Relaxed surfaces of CuCoO2 (R-3m)

Miller indices refer to the conventional cell with roughly a = 2.8 Å, c = 16.9 Å. A slab's termination, or an adsorbate's site, needn't be the most stable one. Unless it was free, the lattice is the bulk crystal's, which may come from another functional.

A (01-12) slab with NH3 added as an adsorbate (Co8Cu8H3NO16), relaxed in r2SCAN with the first 10 atoms held:
36
Lattice="5.6649 0 0 0 5.8587 0 0 0 22.2333" pbc="T T F"
O 0 2.78 5.914
O 2.832 2.78 5.914
Co 1.415 1.696 6.397
Co 4.247 1.696 6.397
Cu 2.832 4.512 6.44
Cu 5.664 4.512 6.44
O 2.83 0.453 6.812
O 5.663 0.453 6.812
O 1.414 2.042 8.206
O 4.247 2.042 8.206
Cu 1.417 3.831 8.644
Cu 4.248 3.832 8.646
Co 2.831 0.882 8.683
Co 5.663 0.883 8.683
O 1.416 5.583 9.195
O 4.249 5.584 9.199
O 0.001 1.346 10.533
O 2.831 1.344 10.531
Co 1.419 0.186 11.043
Co 4.25 0.19 11.048
Cu 0.006 3.097 11.097
Cu 2.823 3.094 11.106
O 0 4.889 11.536
O 2.837 4.888 11.534
O 1.417 0.631 12.896
O 4.245 0.642 12.914
Cu 1.426 2.427 13.339
Cu 4.237 2.449 13.278
Co 0.001 5.268 13.34
Co 2.826 5.265 13.34
O 1.421 4.186 13.842
O 4.25 4.178 13.864
H 5.492 2.903 15.607
N 0.44 2.113 15.796
H 1.236 2.476 16.307
H 5.608 1.469 16.405

A (01-12) slab with NH3 added as an adsorbate (Co8Cu8H3NO16), relaxed in r2SCAN with the first 10 atoms held:
36
Lattice="5.6649 0 0 0 5.8587 0 0 0 22.2333" pbc="T T F"
O 0 2.78 5.914
O 2.832 2.78 5.914
Co 1.415 1.696 6.397
Co 4.247 1.696 6.397
Cu 2.832 4.512 6.44
Cu 5.664 4.512 6.44
O 2.83 0.453 6.812
O 5.663 0.453 6.812
O 1.414 2.042 8.206
O 4.247 2.042 8.206
Co 2.83 0.883 8.685
Co 5.662 0.884 8.685
Cu 1.41 3.832 8.651
Cu 4.25 3.832 8.65
O 1.411 5.586 9.201
O 4.247 5.586 9.2
O 2.83 1.352 10.531
O 5.662 1.351 10.534
Co 1.407 0.193 11.05
Co 4.251 0.192 11.049
Cu 5.66 3.118 11.049
Cu 2.829 3.112 11.063
O 2.828 4.9 11.517
O 5.661 4.885 11.56
O 1.415 0.647 12.911
O 4.242 0.647 12.91
Cu 1.419 2.453 13.272
Cu 4.236 2.453 13.269
Co 2.828 5.252 13.322
Co 5.66 5.31 13.42
O 1.439 4.167 13.856
O 4.216 4.166 13.854
N 5.66 0.041 15.275
H 0.019 1.053 15.375
H 0.812 5.481 15.711
H 4.824 5.521 15.709
